Relaxed structures: I41/a ZrGeO4(001) on I-42m Zr3GeO8(001)

1 cell of ZrGeO4(001) on 1 of Zr3GeO8(001), with [010] along [100]; the film is strained by +2.9% and +2.9% in the plane and −2.2% along its normal. The learned potential PET-MAD placed the film on the substrate, for up to three pairs of terminations. DFT then relaxed up to 6 Å on each side of the interface, with the rest of the substrate held and the rest of the film rigid, and the same atoms of each slab alone.

The interface (11 Ge, 60 O and 19 Zr atoms), relaxed in r2SCAN+rVV10:
90
Lattice="5.0088 0 0 0 5.0088 0 0 0 51.2" pbc="T T F"
O 1.334 1.342 6.544
O 3.663 3.671 6.543
Ge 2.499 2.505 7.25
Zr 5.003 0.002 7.48
O 3.58 1.425 8.211
O 1.418 3.585 8.212
O 0.961 0.966 9.146
O 4.038 4.044 9.145
Zr 2.501 0.003 10.036
Zr 5.007 2.507 10.036
O 3.478 1.532 10.966
O 1.53 3.48 10.965
O 1.069 1.069 11.729
O 3.94 3.94 11.729
Ge 0 0 12.665
Zr 2.504 2.504 12.665
O 3.94 1.069 13.602
O 1.069 3.94 13.602
O 1.519 1.519 14.327
O 3.49 3.49 14.327
Zr 2.504 0 15.279
Zr 0 2.504 15.279
O 4.023 0.986 16.231
O 0.986 4.023 16.231
O 1.435 1.435 16.956
O 3.573 3.573 16.956
Zr 0 0 17.893
Ge 2.504 2.504 17.893
O 3.573 1.435 18.83
O 1.435 3.573 18.83
O 0.986 0.986 19.555
O 4.023 4.023 19.555
Zr 2.504 0 20.506
Zr 0 2.504 20.506
O 3.493 1.516 21.456
O 1.525 3.484 21.453
O 1.075 1.063 22.188
O 3.945 3.936 22.186
Zr 2.51 2.5 23.118
Ge 0.006 5.003 23.117
O 3.952 1.066 24.049
O 1.068 3.928 24.047
O 1.541 1.513 24.793
O 3.491 3.486 24.79
Zr 0.017 2.514 25.693
Zr 2.535 0.008 25.771
O 4.11 0.991 26.669
O 0.983 4 26.673
O 3.518 3.656 27.439
O 1.587 1.326 27.451
Ge 2.552 2.496 28.378
Zr 0.046 5.001 28.35
O 3.867 1.628 29.222
O 1.237 3.364 29.222
O 1.225 0.841 30.069
O 3.874 4.149 30.065
Zr 0.047 2.495 30.925
Ge 2.551 4.999 30.921
O 3.383 1.323 31.779
O 1.72 3.667 31.78
O 4.234 3.654 32.65
O 0.868 1.338 32.652
Zr 2.551 2.494 33.5
Ge 0.046 4.999 33.501
O 3.705 0.807 34.35
O 1.392 4.176 34.352
O 1.39 1.67 35.228
O 3.707 3.312 35.231
Ge 0.047 2.494 36.081
Zr 2.55 4.999 36.081
O 4.235 1.148 36.931
O 0.868 3.841 36.93
O 1.729 1.149 37.811
O 3.372 3.842 37.813
Ge 2.551 2.495 38.662
Zr 0.047 4.999 38.661
O 3.896 1.671 39.513
O 1.2 3.311 39.511
O 1.196 0.823 40.416
O 3.903 4.159 40.414
Ge 2.551 4.996 41.245
Zr 0.045 2.493 41.256
O 3.396 1.349 42.036
O 1.704 3.637 42.037
O 0.952 1.288 43.074
O 4.149 3.697 43.072
Zr 2.55 2.491 43.741
Ge 0.045 4.996 43.971
O 3.79 1.051 44.662
O 1.31 3.934 44.663

The strained slab of I41/a ZrGeO4(001) alone (7 Ge, 28 O and 7 Zr atoms), relaxed in r2SCAN+rVV10:
42
Lattice="5.0088 0 0 0 5.0088 0 0 0 30.24" pbc="T T F"
O 1.492 1.231 6.541
O 3.617 3.76 6.539
Ge 2.555 2.495 7.229
Zr 0.05 5 7.453
O 3.851 1.59 8.129
O 1.258 3.4 8.129
O 1.192 0.836 9.164
O 3.918 4.154 9.164
Zr 0.05 2.495 9.945
Ge 2.555 4.999 9.955
O 3.39 1.343 10.785
O 1.718 3.648 10.786
O 0.872 1.338 11.692
O 4.237 3.654 11.689
Zr 2.555 2.494 12.54
Ge 0.05 4.999 12.54
O 3.708 0.807 13.389
O 1.395 4.176 13.391
O 1.393 1.67 14.268
O 3.71 3.312 14.27
Ge 0.051 2.494 15.121
Zr 2.554 4.999 15.121
O 4.239 1.147 15.97
O 0.872 3.841 15.97
O 1.733 1.149 16.851
O 3.376 3.842 16.853
Ge 2.554 2.495 17.701
Zr 0.051 4.998 17.701
O 3.9 1.671 18.552
O 1.204 3.311 18.551
O 1.2 0.822 19.456
O 3.906 4.159 19.454
Zr 0.049 2.493 20.296
Ge 2.554 4.996 20.284
O 3.4 1.349 21.076
O 1.708 3.637 21.077
O 0.955 1.288 22.114
O 4.153 3.697 22.112
Zr 2.554 2.491 22.78
Ge 0.049 4.996 23.011
O 3.793 1.051 23.701
O 1.313 3.934 23.703

The interface (11 Ge, 60 O and 19 Zr atoms), relaxed in r2SCAN+rVV10:
90
Lattice="5.0088 0 0 0 5.0088 0 0 0 51.2" pbc="T T F"
O 1.163 1.177 6.528
O 3.839 3.853 6.529
Zr 2.498 0.009 7.486
Zr 5.004 2.514 7.487
O 3.505 1.508 8.378
O 1.502 3.511 8.377
O 1.074 1.077 9.204
O 3.936 3.934 9.203
Ge 0 0 10.114
Zr 2.503 2.506 10.09
O 3.93 1.078 11.026
O 1.079 3.932 11.027
O 1.519 1.519 11.77
O 3.49 3.49 11.77
Zr 2.504 0 12.722
Zr 0 2.504 12.722
O 4.023 0.986 13.673
O 0.986 4.023 13.673
O 1.435 1.435 14.398
O 3.573 3.573 14.398
Zr 0 0 15.335
Ge 2.504 2.504 15.335
O 3.573 1.435 16.272
O 1.435 3.573 16.272
O 0.986 0.986 16.997
O 4.023 4.023 16.997
Zr 2.504 0 17.949
Zr 0 2.504 17.949
O 3.49 1.519 18.9
O 1.519 3.49 18.9
O 1.069 1.069 19.625
O 3.94 3.94 19.625
Ge 0 0 20.562
Zr 2.504 2.504 20.562
O 3.936 1.063 21.493
O 1.072 3.946 21.494
O 1.519 1.529 22.234
O 3.492 3.482 22.235
Zr 2.512 0.006 23.137
Zr 0.006 2.513 23.213
O 4.013 0.951 24.116
O 1.005 4.076 24.116
O 1.345 1.548 24.888
O 3.673 3.482 24.887
Zr 0.006 0.01 25.793
Ge 2.51 2.515 25.82
O 3.378 1.2 26.665
O 1.643 3.831 26.665
O 0.857 1.191 27.51
O 4.163 3.84 27.51
Zr 2.511 0.011 28.368
Ge 0.006 2.516 28.364
O 3.683 1.68 29.221
O 1.339 3.351 29.221
O 1.348 0.842 30.095
O 3.675 4.189 30.095
Ge 0.007 0.011 30.939
Zr 2.511 2.515 30.941
O 4.188 1.349 31.792
O 0.835 3.682 31.792
O 1.69 1.357 32.668
O 3.333 3.673 32.67
Ge 2.511 0.011 33.519
Zr 0.007 2.517 33.518
O 3.857 0.835 34.37
O 1.161 4.204 34.368
O 1.163 1.699 35.249
O 3.854 3.341 35.246
Zr 0.006 0.012 36.099
Ge 2.512 2.517 36.099
O 3.333 1.17 36.948
O 1.691 3.863 36.949
O 0.828 1.169 37.831
O 4.194 3.862 37.829
Zr 2.512 0.012 38.679
Ge 0.007 2.516 38.68
O 3.665 1.7 39.529
O 1.352 3.34 39.531
O 1.359 0.852 40.432
O 3.661 4.188 40.434
Ge 0.007 0.015 41.263
Zr 2.51 2.518 41.274
O 4.169 1.374 42.055
O 0.852 3.662 42.054
O 1.605 1.314 43.09
O 3.416 3.723 43.092
Zr 0.006 2.52 43.759
Ge 2.51 0.015 43.989
O 3.775 1.077 44.681
O 1.245 3.96 44.68
